Relaxed surfaces of BaHfB2O6 (R-3)

Miller indices refer to the conventional cell with roughly a = 5.2 Å, c = 16.9 Å. A slab's termination, or an adsorbate's site, needn't be the most stable one. Unless it was free, the lattice is the bulk crystal's, which may come from another functional.

A (0001) slab (12 B, 6 Ba, 6 Hf and 36 O atoms), relaxed in r2SCAN:
60
Lattice="5.1638 0 0 0 8.944 0 0 0 32.711" pbc="T T F"
Ba 0.062 8.925 8.565
O 1.271 2.307 9.163
O 2.631 8.852 9.207
O 4.129 2.19 9.461
B 0.102 2.966 9.464
B 2.625 7.511 9.587
O 1.424 6.907 9.739
O 3.829 6.902 9.709
O 0.065 4.275 9.762
Hf 2.561 1.578 10.587
Hf 0.026 5.9 10.884
O 0.939 0.713 11.512
O 3.78 0.514 11.9
O 2.543 3.092 11.917
B 5.03 8.885 11.876
B 2.571 4.46 12.049
O 3.76 5.113 12.147
O 1.404 5.142 12.208
O 0.02 7.572 12.203
Ba 5.119 2.949 13.513
Ba 2.592 7.421 13.516
O 1.469 0.599 14.993
B 2.512 1.492 15.119
O 2.256 2.844 15.086
O 3.804 1.032 15.17
O 4.194 4.976 15.154
O 1.328 5.607 15.178
B 0 5.949 15.206
O 4.794 7.268 15.225
Hf 0 0 16.355
Hf 2.582 4.472 16.355
O 0.37 1.676 17.486
B 0 2.995 17.505
O 3.836 3.337 17.533
O 1.36 7.912 17.541
O 0.97 3.968 17.557
O 2.908 6.1 17.625
B 2.652 7.452 17.592
O 3.695 8.345 17.718
Ba 2.572 1.523 19.195
Ba 0.045 5.995 19.198
O 5.144 1.372 20.508
O 3.76 3.802 20.503
O 1.403 3.831 20.564
B 2.593 4.484 20.662
B 0.134 0.059 20.835
O 2.62 5.852 20.794
O 1.384 8.43 20.811
O 4.225 8.231 21.199
Hf 5.138 3.044 21.827
Hf 2.603 7.366 22.124
O 5.098 4.669 22.949
O 1.334 2.042 23.002
O 3.74 2.037 22.972
B 2.538 1.433 23.124
B 5.062 5.978 23.247
O 1.035 6.754 23.25
O 2.532 0.092 23.504
O 3.893 6.637 23.548
Ba 5.102 0.019 24.146

A (0001) slab (6 B, 3 Ba, 3 Hf and 18 O atoms), relaxed in r2SCAN with the first 10 atoms held:
30
Lattice="5.1638 0 0 -2.5819 4.472 0 0 0 31.1246" pbc="T T F"
Ba 0 2.981 13.537
O 1.56 0.577 15.123
O 3.884 1.062 15.123
O 2.302 2.833 15.123
B 2.582 1.491 15.152
Hf 0 0 16.355
O 0.28 1.639 17.588
B 0 2.981 17.559
O -1.302 3.41 17.588
O 1.022 3.895 17.588
Ba 0 0 7.989
O -1.093 2.153 9.221
O 1.263 2.449 9.221
O -0.171 4.342 9.221
B 0 2.981 9.268
Hf 2.582 1.491 10.569
B 0 0 11.704
O 3.856 0.399 11.702
O 0.999 0.934 11.702
O 2.891 3.14 11.702
Ba 2.582 1.491 19.477
O 0.009 1.366 20.702
O -1.403 3.781 20.702
O 1.394 3.797 20.702
B 0 0 20.759
Hf 0 2.981 22.064
O 2.571 0.146 23.202
B 2.582 1.491 23.248
O 1.423 2.173 23.202
O 3.752 2.153 23.202

A (01-12) slab (6 B, 3 Ba, 3 Hf and 18 O atoms), relaxed in r2SCAN:
30
Lattice="5.1638 0 0 0 6.3768 0 0 0 29.8668" pbc="T T F"
O 1.163 5.576 9.665
O 4.072 0.164 9.801
B 4.966 5.473 9.77
O 4.319 4.29 10.08
Hf 2.712 5.378 10.942
Ba 5.155 2.108 11.141
O 2.316 3.499 11.724
O 1.265 6.213 12.291
O 4.007 6.07 12.493
B 0.121 5.797 12.938
B 2.546 2.977 12.983
O 3.827 2.813 13.427
O 1.495 2.524 13.731
O 0.262 5.169 14.154
Ba 2.582 0.105 14.933
Hf 0 3.293 14.933
O 4.901 1.417 15.713
O 3.669 4.062 16.136
O 1.337 3.773 16.44
B 5.043 0.789 16.929
B 2.618 3.609 16.884
O 1.157 0.516 17.374
O 3.899 0.373 17.576
O 2.848 3.087 18.143
Ba 0.009 4.478 18.726
Hf 2.452 1.208 18.924
O 0.845 2.296 19.787
O 1.092 0.045 20.066
B 0.198 1.112 20.096
O 4.001 1.01 20.202

A (10-14) slab (8 B, 4 Ba, 4 Hf and 24 O atoms), relaxed in r2SCAN:
40
Lattice="5.1638 0 0 0 8.2054 0 0 0 27.1181" pbc="T T F"
O 5.041 7.584 8.209
O 1.034 3.885 8.334
B 5.057 0.579 8.771
O 3.834 4.176 8.837
Ba 2.451 6.852 8.902
O 3.873 1.278 9.086
B 0.005 4.433 9.06
O 1.081 1.174 9.237
Hf 2.451 2.699 9.166
O 0.359 5.275 10.095
O 2.3 2.925 11.123
O 3.65 7.083 11.463
O 1.32 7.416 11.787
Ba 5.099 1.607 11.938
B 2.633 3.947 12.016
Hf 0.038 5.804 12.012
B 2.618 7.686 12.145
O 3.948 4.17 12.275
O 1.645 4.632 12.651
O 2.888 0.428 13.091
O 4.858 6.234 14.027
O 0.937 2.03 14.467
O 3.797 2.491 14.843
B 5.128 7.182 14.973
Hf 2.544 0.858 15.106
B 5.113 2.714 15.102
Ba 2.647 5.055 15.18
O 1.262 7.451 15.331
O 4.095 7.785 15.655
O 0.282 3.736 15.995
O 2.222 1.386 17.023
O 1.501 5.488 17.881
Hf 0.131 3.963 17.952
O 3.872 5.384 18.032
B 2.577 2.229 18.058
Ba 0.13 8.015 18.216
O 3.912 2.486 18.281
B 2.689 6.083 18.347
O 1.548 2.777 18.784
O 2.705 7.283 18.909

A (10-17) slab (20 B, 10 Ba, 10 Hf and 60 O atoms), relaxed in r2SCAN:
100
Lattice="10.3276 0 0 -2.5819 11.8599 0 0 0 26.4276" pbc="T T F"
O 6.36 9.081 8.101
O 1.085 8.879 8.214
O -1.306 9.098 8.329
Ba 7.775 11.447 8.269
O 4.004 9.048 8.648
B -0.024 9.574 8.564
B 5.212 9.641 8.642
O 5.199 4.454 8.953
O 0 4.493 9.126
B 5.021 5.744 9.186
O 3.736 6.311 9.233
Hf 2.482 7.894 9.235
Hf 7.61 7.856 9.181
O 0.034 10.823 9.155
O 5.416 10.886 9.213
B -0.083 5.781 9.436
O -1.338 6.443 9.487
O 6.103 6.589 9.539
O 1.018 6.547 9.854
Ba 7.627 3.994 10.018
Ba 2.538 4.01 10.063
O 1.082 1.056 10.167
O 9.075 1.42 10.211
O 6.235 1.127 10.288
O 3.865 1.486 10.347
B 0.003 1.762 10.664
B 5.144 1.851 10.669
Hf 0.103 11.816 10.946
Hf 7.73 0.01 10.986
O 7.514 8.723 10.951
O 2.449 8.636 11.076
O 5.35 2.979 11.416
B 2.713 9.938 11.507
B 7.844 9.981 11.49
O 0.197 2.764 11.552
O -1.174 10.275 11.693
O 4.003 10.303 11.728
O 1.669 10.765 11.793
O 6.844 10.846 11.805
O 3.779 5.272 12.293
Ba 0.026 7.7 12.26
Ba 5.15 7.732 12.279
O 8.954 5.141 12.368
O 6.601 5.263 12.447
O 1.452 5.183 12.647
O 2.436 0.85 12.83
B 7.816 5.763 12.827
O 7.598 0.889 12.882
B 2.653 5.796 12.889
Hf 5.16 3.953 13.169
Hf 0.004 3.86 13.259
B 2.511 2.017 13.538
O 7.893 6.924 13.546
B 7.675 2.05 13.6
O 2.728 6.963 13.597
O 3.711 2.63 13.781
O 8.891 2.55 13.98
Ba 0.014 0.081 14.149
O 1.385 2.541 14.135
O 6.537 2.671 14.06
Ba 5.138 0.113 14.167
O 6.066 8.827 14.623
O 0.913 8.908 14.635
O -1.421 9.37 14.7
O 3.756 9.398 14.735
O 4.967 5.049 14.876
B -0.131 9.735 14.921
B 5.065 9.691 14.937
O -0.186 4.834 15.012
Hf 7.761 7.803 15.442
O 0.133 11.037 15.351
Hf 2.479 7.857 15.482
O 5.396 10.95 15.477
B 0.019 5.962 15.759
B 5.161 6.051 15.763
O 1.299 6.327 16.08
O -1.071 6.686 16.14
O 6.416 6.393 16.216
O 4.081 6.757 16.261
Ba 2.626 3.803 16.365
Ba 7.864 3.819 16.409
O 4.146 1.266 16.573
O 9.388 1.224 16.889
O 6.502 1.37 16.94
B 5.247 2.032 16.991
O 1.428 1.502 17.194
B 0.143 2.069 17.241
O 7.494 8.787 17.215
Hf 0.1 11.779 17.193
Hf 5.3 11.817 17.246
O 5.164 3.32 17.301
O 2.548 8.85 17.273
O -0.035 3.359 17.475
B 7.697 10.032 17.785
O -1.422 10.625 17.779
B 2.606 10.099 17.864
O 3.888 10.574 18.098
Ba 5.135 8.226 18.158
O 1.496 10.794 18.214
O 6.549 10.592 18.327
